Relaxed structures: Fm-3m Au(111) on C2/m As2Te3(100)

16 cells of Au(111) on 3 of As2Te3(100), with [1-21] along [001]; the film is strained by +3.8% and −0.5% in the plane and −2.2% along its normal. The learned potential PET-MAD placed the film on the substrate, for up to three pairs of terminations. DFT then relaxed up to 6 Å on each side of the interface, with the rest of the substrate held and the rest of the film rigid, and the same atoms of each slab alone.

The interface (As48Au80Te72), relaxed in r2SCAN+rVV10:
200
Lattice="0 10.0225 0 -12.0649 0 0 0 0 53.76" pbc="T T F"
Te -10.056 5.13 7.165
Te -6.034 5.13 7.165
Te -2.013 5.13 7.165
As -8.044 6.503 8.364
As -4.022 6.503 8.364
As -0.001 6.503 8.364
Te -8.052 1.828 8.578
Te -4.03 1.828 8.578
Te -0.009 1.828 8.578
As -10.063 3.485 9.704
As -6.042 3.485 9.704
As -2.02 3.485 9.704
Te -10.061 8.779 10.012
Te -6.039 8.779 10.012
Te -2.018 8.779 10.012
Te -8.046 5.363 10.729
Te -4.024 5.363 10.729
Te -0.003 5.363 10.729
As -8.053 0.605 11.04
As -4.031 0.605 11.04
As -0.009 0.605 11.04
Te -10.061 2.265 12.159
Te -6.039 2.265 12.159
Te -2.018 2.265 12.159
As -10.054 7.554 12.335
As -6.032 7.554 12.335
As -2.011 7.554 12.335
Te -8.043 8.959 13.542
Te -4.022 8.959 13.542
Te 0 8.959 13.542
Te -8.043 4.615 14.534
Te -4.022 4.615 14.534
Te 0 4.615 14.534
As -10.054 6.02 15.741
As -6.032 6.02 15.741
As -2.011 6.02 15.741
Te -10.054 1.298 15.916
Te -6.032 1.298 15.916
Te -2.011 1.298 15.916
As -8.043 2.949 17.026
As -4.022 2.949 17.026
As 0 2.949 17.026
Te -8.043 8.182 17.295
Te -4.022 8.182 17.295
Te 0 8.182 17.295
Te -10.054 4.8 18.083
Te -6.032 4.8 18.083
Te -2.011 4.8 18.083
As -10.054 0.011 18.353
As -6.032 0.011 18.353
As -2.011 0.011 18.353
Te -8.043 1.662 19.462
Te -4.022 1.662 19.462
Te 0 1.662 19.462
As -8.043 6.962 19.638
As -4.022 6.962 19.638
As 0 6.962 19.638
Te -10.054 8.367 20.845
Te -6.032 8.367 20.845
Te -2.011 8.367 20.845
Te -10.054 4.023 21.836
Te -6.032 4.023 21.836
Te -2.011 4.023 21.836
As -8.043 5.428 23.043
As -4.022 5.428 23.043
As 0 5.428 23.043
Te -8.043 0.706 23.219
Te -4.022 0.706 23.219
Te 0 0.706 23.219
As -10.054 2.357 24.328
As -6.032 2.357 24.328
As -2.011 2.357 24.328
Te -10.054 7.59 24.598
Te -6.032 7.59 24.598
Te -2.011 7.59 24.598
Te -8.043 4.208 25.386
Te -4.022 4.208 25.386
Te 0 4.208 25.386
As -8.043 9.442 25.655
As -4.022 9.442 25.655
As 0 9.442 25.655
Te -10.054 1.07 26.765
Te -6.032 1.07 26.765
Te -2.011 1.07 26.765
As -10.054 6.37 26.94
As -6.032 6.37 26.94
As -2.011 6.37 26.94
Te -8.043 7.775 28.147
Te -4.022 7.775 28.147
Te 0 7.775 28.147
Te -8.043 3.431 29.139
Te -4.022 3.431 29.139
Te 0 3.431 29.139
As -10.054 4.855 30.34
Te -10.054 0.125 30.423
Te -6.038 0.112 30.44
Te -2.009 0.113 30.444
As -6.03 4.853 30.37
As -2.014 4.853 30.371
As -8.006 1.729 31.563
As -0.039 1.729 31.564
As -4.024 1.759 31.593
Te -12.049 6.959 31.711
Te -8.059 6.959 31.709
Te -4.022 6.92 31.772
Te -6.039 3.529 32.696
Te -2.006 3.526 32.696
Te -10.053 3.579 32.689
As -10.055 8.887 32.828
As -6.042 8.844 32.884
As -2.003 8.842 32.887
As -11.984 5.563 33.912
As -8.124 5.562 33.91
Te -8.034 0.434 34.078
Te -4.022 0.417 34.079
Te -0.011 0.433 34.079
As -4.024 5.555 34.063
Te -6.073 6.977 35.198
Te -1.971 6.973 35.198
Te -10.053 7.134 35.283
Au -6.978 0.796 37.133
Au -1.043 0.8 37.13
Au -4.01 0.857 37.086
Au -10.045 0.726 37.209
Au -11.559 3.089 37.173
Au -8.528 3.087 37.174
Au -5.517 3.191 37.151
Au -2.506 3.193 37.152
Au -10.043 5.429 37.347
Au -7.077 5.52 37.336
Au -0.946 5.523 37.336
Au -11.672 8.389 37.316
Au -8.419 8.389 37.314
Au -4.013 5.574 37.361
Au -5.431 8.439 37.396
Au -2.586 8.442 37.397
Au -11.556 1.464 39.601
Au -8.531 1.462 39.601
Au -5.519 1.502 39.575
Au -2.502 1.502 39.575
Au -10.043 3.934 39.636
Au -7.042 3.956 39.625
Au -4.011 3.958 39.631
Au -0.979 3.957 39.625
Au -11.553 6.514 39.581
Au -8.533 6.514 39.581
Au -5.519 6.515 39.6
Au -2.503 6.515 39.599
Au -10.043 9 39.605
Au -7.03 9.041 39.646
Au -0.991 9.043 39.647
Au -4.011 9.075 39.677
Au -10.043 2.304 41.934
Au -7.027 2.304 41.934
Au -4.011 2.304 41.934
Au -0.995 2.304 41.934
Au -11.551 4.809 41.934
Au -8.535 4.809 41.934
Au -5.519 4.809 41.934
Au -2.503 4.809 41.934
Au -10.043 7.315 41.934
Au -7.027 7.315 41.934
Au -4.011 7.315 41.934
Au -0.995 7.315 41.934
Au -11.551 9.821 41.934
Au -8.535 9.821 41.934
Au -5.519 9.821 41.934
Au -2.503 9.821 41.934
Au -10.043 0.621 44.246
Au -7.027 0.621 44.246
Au -4.011 0.621 44.246
Au -0.995 0.621 44.246
Au -11.552 3.126 44.246
Au -8.535 3.126 44.246
Au -5.519 3.126 44.246
Au -2.503 3.126 44.246
Au -10.043 5.632 44.246
Au -7.027 5.632 44.246
Au -4.011 5.632 44.246
Au -0.995 5.632 44.246
Au -11.552 8.138 44.246
Au -8.535 8.138 44.246
Au -5.519 8.138 44.246
Au -2.503 8.138 44.246
Au -11.551 1.442 46.611
Au -8.535 1.442 46.611
Au -5.518 1.442 46.611
Au -2.502 1.442 46.611
Au -10.043 3.947 46.611
Au -7.027 3.947 46.611
Au -4.01 3.947 46.611
Au -0.994 3.947 46.611
Au -11.551 6.453 46.611
Au -8.535 6.453 46.611
Au -5.518 6.453 46.611
Au -2.502 6.453 46.611
Au -10.043 8.959 46.611
Au -7.027 8.959 46.611
Au -4.01 8.959 46.611
Au -0.994 8.959 46.611

The strained slab of Fm-3m Au(111) alone (Au80), relaxed in r2SCAN+rVV10:
80
Lattice="0 10.0225 0 -12.0649 0 0 0 0 22.4" pbc="T T F"
Au -10.04 0.684 6.573
Au -7.022 0.683 6.572
Au -4.01 0.682 6.572
Au -0.996 0.683 6.574
Au -11.55 3.188 6.574
Au -8.532 3.188 6.573
Au -5.518 3.189 6.572
Au -2.503 3.189 6.573
Au -10.04 5.694 6.574
Au -7.025 5.695 6.573
Au -4.009 5.694 6.572
Au -0.99 5.694 6.573
Au -11.549 8.202 6.574
Au -8.532 8.201 6.573
Au -5.516 8.199 6.572
Au -2.499 8.198 6.573
Au -11.55 1.473 8.893
Au -8.532 1.473 8.894
Au -5.517 1.474 8.894
Au -2.502 1.474 8.894
Au -10.041 3.979 8.893
Au -7.025 3.98 8.894
Au -4.01 3.98 8.893
Au -0.993 3.979 8.893
Au -11.549 6.485 8.894
Au -8.533 6.486 8.894
Au -5.516 6.485 8.894
Au -2.501 6.484 8.893
Au -10.041 8.991 8.893
Au -7.023 8.991 8.893
Au -4.007 8.99 8.893
Au -0.993 8.99 8.894
Au -10.04 2.289 11.201
Au -7.024 2.289 11.201
Au -4.008 2.289 11.201
Au -0.992 2.289 11.201
Au -11.548 4.795 11.201
Au -8.532 4.795 11.201
Au -5.516 4.795 11.201
Au -2.5 4.795 11.201
Au -10.04 7.301 11.201
Au -7.024 7.301 11.201
Au -4.008 7.301 11.201
Au -0.992 7.301 11.201
Au -11.548 9.806 11.201
Au -8.532 9.806 11.201
Au -5.516 9.806 11.201
Au -2.5 9.806 11.201
Au -10.041 0.606 13.514
Au -7.024 0.606 13.514
Au -4.008 0.606 13.514
Au -0.992 0.606 13.514
Au -11.549 3.112 13.514
Au -8.533 3.112 13.514
Au -5.516 3.112 13.514
Au -2.5 3.112 13.514
Au -10.041 5.618 13.514
Au -7.024 5.618 13.514
Au -4.008 5.618 13.514
Au -0.992 5.618 13.514
Au -11.549 8.123 13.514
Au -8.533 8.123 13.514
Au -5.516 8.123 13.514
Au -2.5 8.123 13.514
Au -11.548 1.427 15.879
Au -8.532 1.427 15.879
Au -5.516 1.427 15.879
Au -2.499 1.427 15.879
Au -10.04 3.933 15.879
Au -7.024 3.933 15.879
Au -4.008 3.933 15.879
Au -0.991 3.933 15.879
Au -11.548 6.439 15.879
Au -8.532 6.439 15.879
Au -5.516 6.439 15.879
Au -2.499 6.439 15.879
Au -10.04 8.944 15.879
Au -7.024 8.944 15.879
Au -4.008 8.944 15.879
Au -0.991 8.944 15.879
